Relaxed structures from a DFT study of Si substituting for Ni at the (110) twin boundary in MnP-type NiSi

They can include metastable forms and reference structures, such as a clean host or a free molecule. Learned potentials proposed many of the starting structures, and made any amorphous part.

A slab (Ni71Si73), relaxed in r2SCAN with the first 24 atoms held:
144
Lattice="5.5689 6.1081 0 -5.5689 6.1081 0 0 0 37.12" pbc="T T F"
Si -1.821 2.359 17.306
Si -1.821 8.467 17.306
Ni 0.339 1.717 17.931
Ni -2.386 4.613 17.909
Ni 3.183 4.613 17.909
Ni 0.339 7.825 17.931
Si 1.032 3.9 18.268
Si 1.032 10.008 18.268
Si -3.737 6.305 18.835
Si 1.832 6.305 18.835
Ni -0.304 5.476 19.248
Ni -3.089 8.527 19.225
Ni 2.48 8.527 19.225
Ni -0.304 11.584 19.248
Si -0.96 3.261 19.644
Si -0.96 9.369 19.644
Si -1.754 6.962 20.218
Si 3.815 6.962 20.218
Ni -2.452 4.786 20.535
Ni 3.117 4.786 20.535
Ni 0.395 1.574 20.56
Ni 0.395 7.682 20.56
Si -4.607 5.432 21.175
Si 0.962 5.431 21.175
Si -1.678 5.715 6.49
Si 3.891 5.715 6.49
Ni 0.267 0.666 6.888
Ni -2.466 3.627 6.942
Ni 3.103 3.628 6.942
Ni 0.267 6.774 6.888
Si 0.972 2.783 7.088
Si 0.972 8.891 7.088
Si -3.854 5.219 7.542
Si 1.714 5.219 7.542
Ni -3.097 7.356 8.02
Ni 2.472 7.356 8.02
Ni -0.347 4.449 8.071
Ni -0.347 10.556 8.07
Si -0.966 6.74 8.691
Si 4.603 6.74 8.691
Si -1.859 2.969 8.977
Si -1.859 9.077 8.977
Ni 0.361 2.3 9.463
Ni -2.452 5.244 9.475
Ni 3.117 5.244 9.475
Ni 0.361 8.409 9.463
Si 0.935 4.536 9.973
Si 0.935 10.644 9.973
Si -3.68 6.993 10.335
Si 1.888 6.993 10.335
Ni 2.45 3.13 10.918
Ni -0.332 6.241 10.872
Ni 5.237 6.241 10.872
Ni 2.45 9.238 10.917
Si -0.926 2.394 11.378
Si -0.926 8.502 11.378
Si -1.857 4.844 11.763
Si 3.712 4.844 11.763
Ni 0.348 4.104 12.251
Ni -2.438 7.095 12.315
Ni 3.131 7.095 12.316
Ni 0.348 10.212 12.251
Si -4.627 6.37 12.77
Si 0.942 6.37 12.769
Si 1.857 2.697 13.176
Si 1.857 8.806 13.176
Ni -0.329 1.974 13.664
Ni -3.115 4.958 13.698
Ni 2.454 4.958 13.698
Ni -0.329 8.083 13.664
Si -0.923 4.232 14.151
Si -0.923 10.34 14.151
Si -1.835 6.657 14.596
Si 3.734 6.658 14.596
Ni -5.215 5.936 15.037
Ni 0.354 5.936 15.036
Ni -2.43 2.811 15.074
Ni -2.431 8.919 15.075
Si 0.942 2.056 15.608
Si 0.942 8.164 15.608
Si -3.677 4.532 15.966
Si 1.891 4.533 15.966
Ni -0.319 3.791 16.379
Ni -0.319 9.899 16.379
Ni -3.121 6.759 16.513
Ni 2.447 6.759 16.512
Si -0.885 6.076 16.999
Si 4.683 6.076 17
Si 1.893 3.037 21.462
Si 1.9 9.142 21.478
Ni -0.345 3.724 21.957
Ni -0.337 9.83 21.958
Ni -3.103 6.858 22.107
Ni 2.462 6.862 22.113
Si -0.898 1.502 22.513
Si -0.889 7.602 22.508
Si -1.842 5.124 22.868
Si 3.729 5.128 22.858
Ni -5.218 5.89 23.399
Ni 0.354 5.883 23.405
Ni -2.431 9.013 23.413
Ni -2.436 2.899 23.453
Si 0.952 3.617 23.857
Si 0.955 9.739 23.876
Si -3.715 7.321 24.326
Si 1.844 7.317 24.352
Ni -0.339 1.933 24.773
Ni -3.113 5.065 24.801
Ni 2.45 5.063 24.787
Ni -0.329 8.039 24.765
Si -0.927 5.79 25.308
Si 4.628 5.797 25.299
Si -1.861 3.357 25.728
Si -1.839 9.457 25.653
Ni 0.347 4.077 26.109
Ni 0.365 10.201 26.126
Ni -2.424 7.188 26.201
Ni 3.122 7.214 26.246
Si 0.957 1.816 26.692
Si 0.882 7.953 26.774
Si -3.702 5.488 27.146
Si 1.813 5.512 27.062
Ni 2.435 3.273 27.527
Ni 5.272 6.232 27.509
Ni -0.352 6.196 27.617
Ni 2.444 9.356 27.66
Si -0.954 10.078 28.003
Si -0.857 3.957 28.085
Si -1.944 7.6 28.463
Si 3.845 7.733 28.477
Ni 3.21 5.546 28.829
Ni 0.502 2.194 28.961
Ni 0.132 8.332 29.014
Ni -2.443 5.315 29.057
Si 1.069 6.21 29.502
Si 2.132 3.738 29.847
Si 1.467 10.044 29.847
Si 5.298 6.374 29.977
Ni -0.018 4.42 30.101
Ni 2.338 7.937 30.055
Si -3.396 7.072 30.281
Ni -0.695 10.369 30.265
Si -1.827 3.389 30.613
Si -1.623 8.453 30.954

A slab (Ni71Si73), relaxed in r2SCAN with the first 24 atoms held:
144
Lattice="5.5689 6.1081 0 -5.5689 6.1081 0 0 0 37.12" pbc="T T F"
Si -1.821 2.359 17.306
Si -1.821 8.467 17.306
Ni 0.339 1.717 17.931
Ni -2.386 4.613 17.909
Ni 3.183 4.613 17.909
Ni 0.339 7.825 17.931
Si 1.032 3.9 18.268
Si 1.032 10.008 18.268
Si -3.737 6.305 18.835
Si 1.832 6.305 18.835
Ni -0.304 5.476 19.248
Ni -3.089 8.527 19.225
Ni 2.48 8.527 19.225
Ni -0.304 11.584 19.248
Si -0.96 3.261 19.644
Si -0.96 9.369 19.644
Si -1.754 6.962 20.218
Si 3.815 6.962 20.218
Ni -2.452 4.786 20.535
Ni 3.117 4.786 20.535
Ni 0.395 1.574 20.56
Ni 0.395 7.682 20.56
Si -4.607 5.432 21.175
Si 0.962 5.431 21.175
Si -1.678 5.714 6.491
Si 3.891 5.714 6.491
Ni 0.268 0.665 6.888
Ni -2.466 3.626 6.943
Ni 3.103 3.626 6.943
Ni 0.268 6.773 6.888
Si 0.972 2.782 7.089
Si 0.973 8.89 7.089
Si -3.854 5.217 7.542
Si 1.714 5.218 7.542
Ni -3.097 7.355 8.02
Ni 2.473 7.354 8.02
Ni -0.347 4.447 8.071
Ni -0.346 10.555 8.071
Si -0.966 6.739 8.692
Si 4.603 6.739 8.691
Si -1.859 2.968 8.978
Si -1.859 9.076 8.978
Ni 0.361 2.299 9.464
Ni -2.452 5.243 9.476
Ni 3.118 5.243 9.475
Ni 0.361 8.407 9.463
Si 0.936 4.535 9.973
Si 0.935 10.643 9.973
Si -3.68 6.992 10.336
Si 1.889 6.992 10.336
Ni 2.45 3.129 10.918
Ni -0.331 6.24 10.872
Ni 5.237 6.24 10.873
Ni 2.45 9.237 10.918
Si -0.926 2.393 11.379
Si -0.926 8.501 11.378
Si -1.857 4.843 11.763
Si 3.712 4.843 11.762
Ni 0.348 4.103 12.25
Ni -2.437 7.094 12.316
Ni 3.132 7.094 12.316
Ni 0.348 10.211 12.25
Si -4.626 6.369 12.77
Si 0.943 6.369 12.77
Si 1.857 2.696 13.176
Si 1.857 8.805 13.176
Ni -0.329 1.973 13.665
Ni -3.115 4.958 13.698
Ni 2.454 4.957 13.698
Ni -0.328 8.081 13.664
Si -0.923 4.231 14.15
Si -0.923 10.339 14.151
Si -1.834 6.657 14.597
Si 3.734 6.657 14.598
Ni -5.215 5.936 15.037
Ni 0.354 5.936 15.036
Ni -2.43 2.81 15.074
Ni -2.43 8.918 15.074
Si 0.942 2.056 15.608
Si 0.942 8.164 15.607
Si -3.677 4.532 15.966
Si 1.892 4.532 15.966
Ni -0.319 3.792 16.378
Ni -0.319 9.899 16.38
Ni -3.121 6.759 16.512
Ni 2.447 6.759 16.515
Si -0.886 6.076 16.999
Si 4.683 6.076 17
Si 1.889 3.038 21.45
Si 1.903 9.142 21.472
Ni -0.353 3.728 21.943
Ni -0.329 9.826 21.969
Ni -3.103 6.859 22.106
Ni 2.465 6.857 22.135
Si -0.897 1.5 22.504
Si -0.882 7.591 22.506
Si -1.84 5.134 22.872
Si 3.741 5.127 22.852
Ni -2.433 2.917 23.437
Ni -5.219 5.887 23.409
Ni 0.356 5.885 23.426
Ni -2.429 9.008 23.393
Si 0.963 3.613 23.822
Si 0.965 9.757 23.896
Si -3.72 7.32 24.328
Si 1.878 7.324 24.373
Ni -0.346 1.931 24.745
Ni -3.112 5.079 24.82
Ni 2.456 5.071 24.756
Ni -0.308 8.054 24.751
Si -0.922 5.833 25.342
Si 4.652 5.801 25.348
Si -1.84 9.457 25.606
Si -1.871 3.336 25.699
Ni 0.356 4.096 26.025
Ni -2.447 7.209 26.225
Ni 0.345 10.187 26.204
Ni 3.146 7.178 26.321
Si 0.88 1.823 26.688
Si 0.962 7.939 26.726
Si 1.816 5.478 27.101
Si -3.724 5.523 27.152
Ni 2.39 3.284 27.436
Ni -0.295 6.276 27.646
Ni 5.244 6.252 27.66
Ni 2.461 9.414 27.66
Si -0.919 4.099 27.912
Si -1.186 10.251 27.952
Si -1.837 7.716 28.453
Si 3.757 7.652 28.541
Ni 0.262 8.695 28.778
Ni 0.329 2.47 28.924
Ni -2.399 5.491 29.017
Si 2.268 3.807 29.671
Si -4.742 6.372 29.686
Ni 0.253 4.848 29.802
Si 1.549 10.201 29.936
Ni -0.769 10.852 30.032
Ni -3.155 7.794 30.187
Ni 2.372 8.144 30.16
Si -1.494 3.498 30.26
Si 0.43 6.967 30.321
Si 2.825 6.013 30.503
Si -1.198 8.703 30.75
